Relaxed structures from a DFT study of SiF3 adsorbed on Si/Ti-terminated C54-TiSi2(131) (axes a < b < c)

They can include metastable forms and reference structures, such as a clean host or a free molecule. Learned potentials proposed many of the starting structures, and made any amorphous part.

A slab (F3Si49Ti24), relaxed in rev-vdW-DF2 with the first 36 atoms held:
76
Lattice="11.2998 0 0 -0.3276 9.7828 0 0 0 25" pbc="T T F"
Ti 2.534 0.134 6.02
Si -0.004 1.211 6
Si 8.731 2.317 6.04
Ti 6.192 3.394 6.02
Si 3.653 4.472 6
Si 1.088 5.578 6.04
Ti 9.849 6.655 6.02
Si 7.311 7.733 6
Si 4.746 8.839 6.04
Si 6.667 0.95 6.575
Si 4.103 2.057 6.615
Ti 1.564 3.134 6.596
Si 10.325 4.211 6.575
Si 7.76 5.317 6.615
Ti 5.221 6.395 6.596
Si 2.682 7.472 6.575
Si 0.117 8.578 6.615
Ti 8.879 9.656 6.596
Si 4.083 0.167 8.302
Si 1.518 1.274 8.342
Ti 10.279 2.351 8.322
Si 7.74 3.428 8.302
Si 5.175 4.535 8.342
Ti 2.636 5.612 8.322
Si 0.098 6.689 8.302
Si 8.832 7.796 8.342
Ti 6.294 8.873 8.322
Si 8.189 1.013 8.918
Ti 5.651 2.09 8.898
Si 3.112 3.168 8.878
Si 0.547 4.274 8.918
Ti 9.308 5.351 8.898
Si 6.769 6.428 8.878
Si 4.204 7.535 8.918
Ti 1.666 8.612 8.898
Si 10.427 9.69 8.878
Si 0.529 2.372 10.609
Si 9.29 3.482 10.621
Si 4.148 5.654 10.604
Si 7.823 8.916 10.618
Si 5.593 0.269 10.707
Ti 3.048 1.333 10.691
Ti 6.696 4.597 10.694
Si 1.6 6.79 10.692
Ti 10.358 7.854 10.673
Ti 9.74 1.025 11.2
Si 7.23 2.158 11.2
Ti 2.077 4.301 11.207
Si 10.88 5.413 11.193
Ti 5.744 7.554 11.222
Si 3.24 8.67 11.178
Si 4.602 3.274 11.3
Si 8.277 6.52 11.292
Si 0.629 9.771 11.281
Si 8.391 4.479 12.765
Ti 7.141 0.31 12.9
Ti 10.809 3.508 12.852
Ti 3.116 6.81 12.891
Si 0.655 7.781 12.937
Si 4.691 1.331 12.956
Si 1.988 2.463 12.98
Si 5.504 5.704 12.952
Si 9.315 8.986 13.001
Si 7.267 7.661 13.403
Si -0.027 1.034 13.495
Si 8.829 2.049 13.545
Si 3.538 4.328 13.535
Si 1.083 5.349 13.522
Si 4.725 8.667 13.5
Ti 2.222 9.78 13.452
Ti 6.273 3.341 13.555
Ti 9.806 6.462 13.576
Si 7.299 5.645 14.824
F 6.95 4.031 15.441
F 8.921 5.803 15.446
F 6.558 6.335 16.088

A slab (F3Si49Ti24), relaxed in rev-vdW-DF2 with the first 36 atoms held:
76
Lattice="11.2998 0 0 -0.3276 9.7828 0 0 0 25" pbc="T T F"
Ti 2.534 0.134 6.02
Si -0.004 1.211 6
Si 8.731 2.317 6.04
Ti 6.192 3.394 6.02
Si 3.653 4.472 6
Si 1.088 5.578 6.04
Ti 9.849 6.655 6.02
Si 7.311 7.733 6
Si 4.746 8.839 6.04
Si 6.667 0.95 6.575
Si 4.103 2.057 6.615
Ti 1.564 3.134 6.596
Si 10.325 4.211 6.575
Si 7.76 5.317 6.615
Ti 5.221 6.395 6.596
Si 2.682 7.472 6.575
Si 0.117 8.578 6.615
Ti 8.879 9.656 6.596
Si 4.083 0.167 8.302
Si 1.518 1.274 8.342
Ti 10.279 2.351 8.322
Si 7.74 3.428 8.302
Si 5.175 4.535 8.342
Ti 2.636 5.612 8.322
Si 0.098 6.689 8.302
Si 8.832 7.796 8.342
Ti 6.294 8.873 8.322
Si 8.189 1.013 8.918
Ti 5.651 2.09 8.898
Si 3.112 3.168 8.878
Si 0.547 4.274 8.918
Ti 9.308 5.351 8.898
Si 6.769 6.428 8.878
Si 4.204 7.535 8.918
Ti 1.666 8.612 8.898
Si 10.427 9.69 8.878
Si 0.518 2.394 10.623
Si 4.173 5.654 10.626
Si 7.831 8.904 10.648
Si 5.607 0.259 10.69
Ti 3.04 1.336 10.665
Si 9.261 3.508 10.678
Ti 6.705 4.582 10.677
Si 1.614 6.78 10.684
Ti 10.366 7.849 10.671
Ti 9.752 1.032 11.164
Si 7.219 2.139 11.205
Ti 2.087 4.301 11.193
Si 10.884 5.405 11.18
Ti 5.741 7.553 11.244
Si 3.239 8.673 11.184
Si 0.954 0.002 11.274
Si 4.61 3.27 11.268
Si 8.274 6.507 11.282
Si 4.624 1.323 12.845
Ti 10.79 3.538 12.886
Si 8.335 4.515 12.902
Ti 3.144 6.8 12.895
Si 0.687 7.808 12.892
Ti 7.105 0.293 12.956
Si 1.986 2.481 12.976
Si 5.621 5.694 12.977
Si 9.308 9.013 12.964
Ti 9.861 6.518 13.449
Si 7.347 7.527 13.44
Ti 2.535 0.015 13.457
Si -0.025 1.049 13.476
Si 8.837 2.037 13.467
Ti 6.206 3.244 13.548
Si 3.568 4.326 13.488
Si 1.097 5.365 13.519
Si 4.68 8.69 13.478
Si 6.552 0.911 15.383
F 6.296 2.671 15.507
F 5.171 0.537 16.155
F 7.646 0.757 16.554

A slab (F3Si49Ti24), relaxed in rev-vdW-DF2 with the first 36 atoms held:
76
Lattice="11.2998 0 0 -0.3276 9.7828 0 0 0 25" pbc="T T F"
Ti 2.534 0.134 6.02
Si -0.004 1.211 6
Si 8.731 2.317 6.04
Ti 6.192 3.394 6.02
Si 3.653 4.472 6
Si 1.088 5.578 6.04
Ti 9.849 6.655 6.02
Si 7.311 7.733 6
Si 4.746 8.839 6.04
Si 6.667 0.95 6.575
Si 4.103 2.057 6.615
Ti 1.564 3.134 6.596
Si 10.325 4.211 6.575
Si 7.76 5.317 6.615
Ti 5.221 6.395 6.596
Si 2.682 7.472 6.575
Si 0.117 8.578 6.615
Ti 8.879 9.656 6.596
Si 4.083 0.167 8.302
Si 1.518 1.274 8.342
Ti 10.279 2.351 8.322
Si 7.74 3.428 8.302
Si 5.175 4.535 8.342
Ti 2.636 5.612 8.322
Si 0.098 6.689 8.302
Si 8.832 7.796 8.342
Ti 6.294 8.873 8.322
Si 8.189 1.013 8.918
Ti 5.651 2.09 8.898
Si 3.112 3.168 8.878
Si 0.547 4.274 8.918
Ti 9.308 5.351 8.898
Si 6.769 6.428 8.878
Si 4.204 7.535 8.918
Ti 1.666 8.612 8.898
Si 10.427 9.69 8.878
Si 0.498 2.398 10.611
Si 1.653 6.74 10.643
Ti 10.352 7.848 10.63
Si 7.832 8.91 10.622
Si 5.596 0.251 10.683
Ti 3.043 1.323 10.68
Si 9.239 3.528 10.698
Ti 6.706 4.6 10.699
Si 4.18 5.649 10.665
Si 0.931 0.03 11.249
Ti 9.718 1.044 11.189
Si 7.224 2.146 11.185
Ti 2.099 4.267 11.196
Si 10.873 5.406 11.194
Ti 5.767 7.561 11.197
Si 3.24 8.658 11.22
Si 4.617 3.242 11.276
Si 8.283 6.53 11.319
Si 0.659 7.821 12.636
Ti 7.12 0.264 12.887
Si 4.656 1.24 12.928
Ti 10.772 3.514 12.88
Si 1.937 2.439 12.985
Si 8.35 4.591 12.957
Si 5.649 5.765 13.018
Ti 3.051 6.815 13.015
Si 9.294 8.985 12.959
Ti 6.199 3.267 13.444
Si 3.675 4.244 13.422
Si 1.109 5.259 13.447
Si 11.189 1.044 13.468
Si 8.725 2.104 13.517
Si 7.295 7.576 13.533
Si 4.798 8.572 13.529
Ti 2.172 9.734 13.535
Ti 9.978 6.564 13.573
Si 1.736 7.356 15.197
F 0.031 7.184 15.4
F 1.733 9.077 15.494
F 2.188 6.881 16.664

A slab (F3Si49Ti24), relaxed in rev-vdW-DF2 with the first 36 atoms held:
76
Lattice="11.2998 0 0 -0.3276 9.7828 0 0 0 25" pbc="T T F"
Ti 2.534 0.134 6.02
Si -0.004 1.211 6
Si 8.731 2.317 6.04
Ti 6.192 3.394 6.02
Si 3.653 4.472 6
Si 1.088 5.578 6.04
Ti 9.849 6.655 6.02
Si 7.311 7.733 6
Si 4.746 8.839 6.04
Si 6.667 0.95 6.575
Si 4.103 2.057 6.615
Ti 1.564 3.134 6.596
Si 10.325 4.211 6.575
Si 7.76 5.317 6.615
Ti 5.221 6.395 6.596
Si 2.682 7.472 6.575
Si 0.117 8.578 6.615
Ti 8.879 9.656 6.596
Si 4.083 0.167 8.302
Si 1.518 1.274 8.342
Ti 10.279 2.351 8.322
Si 7.74 3.428 8.302
Si 5.175 4.535 8.342
Ti 2.636 5.612 8.322
Si 0.098 6.689 8.302
Si 8.832 7.796 8.342
Ti 6.294 8.873 8.322
Si 8.189 1.013 8.918
Ti 5.651 2.09 8.898
Si 3.112 3.168 8.878
Si 0.547 4.274 8.918
Ti 9.308 5.351 8.898
Si 6.769 6.428 8.878
Si 4.204 7.535 8.918
Ti 1.666 8.612 8.898
Si 10.427 9.69 8.878
Si 0.516 2.393 10.626
Si 4.174 5.643 10.648
Si 7.833 8.916 10.623
Si 5.603 0.247 10.678
Ti 3.048 1.321 10.677
Si 9.256 3.519 10.684
Ti 6.709 4.589 10.671
Si 1.622 6.78 10.69
Ti 10.355 7.857 10.664
Ti 9.729 1.04 11.193
Si 7.227 2.144 11.18
Ti 2.083 4.292 11.244
Si 10.882 5.411 11.184
Ti 5.767 7.554 11.164
Si 3.235 8.661 11.205
Si 0.953 0.008 11.268
Si 4.617 3.246 11.281
Si 8.269 6.523 11.274
Si 0.639 7.844 12.843
Ti 7.133 0.276 12.886
Si 4.678 1.252 12.901
Ti 10.787 3.539 12.894
Si 8.329 4.547 12.893
Si 1.963 2.432 12.978
Si 5.65 5.753 12.966
Ti 3.12 6.815 12.956
Si 9.301 9.002 12.976
Ti 6.203 3.256 13.448
Si 3.689 4.264 13.439
Si 11.21 1.064 13.489
Si 8.739 2.104 13.518
Si 1.024 5.428 13.479
Ti 9.85 6.537 13.458
Si 7.291 7.57 13.477
Si 4.853 8.557 13.47
Ti 2.222 9.763 13.548
Si 2.547 7.429 15.379
F 2.306 9.191 15.508
F 1.158 7.066 16.142
F 3.633 7.263 16.556

A slab (F3Si49Ti24), relaxed in rev-vdW-DF2 with the first 36 atoms held:
76
Lattice="11.2998 0 0 -0.3276 9.7828 0 0 0 25" pbc="T T F"
Ti 2.534 0.134 6.02
Si -0.004 1.211 6
Si 8.731 2.317 6.04
Ti 6.192 3.394 6.02
Si 3.653 4.472 6
Si 1.088 5.578 6.04
Ti 9.849 6.655 6.02
Si 7.311 7.733 6
Si 4.746 8.839 6.04
Si 6.667 0.95 6.575
Si 4.103 2.057 6.615
Ti 1.564 3.134 6.596
Si 10.325 4.211 6.575
Si 7.76 5.317 6.615
Ti 5.221 6.395 6.596
Si 2.682 7.472 6.575
Si 0.117 8.578 6.615
Ti 8.879 9.656 6.596
Si 4.083 0.167 8.302
Si 1.518 1.274 8.342
Ti 10.279 2.351 8.322
Si 7.74 3.428 8.302
Si 5.175 4.535 8.342
Ti 2.636 5.612 8.322
Si 0.098 6.689 8.302
Si 8.832 7.796 8.342
Ti 6.294 8.873 8.322
Si 8.189 1.013 8.918
Ti 5.651 2.09 8.898
Si 3.112 3.168 8.878
Si 0.547 4.274 8.918
Ti 9.308 5.351 8.898
Si 6.769 6.428 8.878
Si 4.204 7.535 8.918
Ti 1.666 8.612 8.898
Si 10.427 9.69 8.878
Si 0.516 2.379 10.617
Si 4.168 5.648 10.619
Si 7.83 8.918 10.613
Si 5.605 0.257 10.684
Ti 3.046 1.329 10.681
Si 9.247 3.522 10.686
Ti 6.697 4.593 10.681
Si 1.62 6.776 10.674
Ti 10.368 7.84 10.651
Si 7.22 2.15 11.185
Ti 2.081 4.298 11.22
Si 10.879 5.416 11.18
Ti 5.745 7.562 11.194
Si 3.252 8.665 11.182
Ti 9.729 1.042 11.28
Si 4.602 3.263 11.285
Si 8.269 6.529 11.261
Si 0.65 9.749 11.277
Ti 7.146 0.274 12.903
Si 4.686 1.276 12.899
Ti 10.784 3.585 12.873
Si 8.312 4.59 12.934
Ti 3.15 6.798 12.881
Si 0.681 7.822 12.903
Si 9.287 8.916 12.903
Si 1.998 2.463 13.003
Si 5.625 5.74 12.96
Si -0.034 1.123 13.454
Si 8.641 2.205 13.491
Ti 6.187 3.279 13.454
Si 3.618 4.314 13.499
Si 1.114 5.378 13.528
Ti 9.879 6.526 13.462
Si 7.253 7.561 13.493
Si 4.778 8.611 13.504
Ti 2.26 9.763 13.512
Si 0.347 0.429 15.613
F 1.654 9.778 15.591
F 10.631 8.893 16.204
F 0.331 1.492 16.802
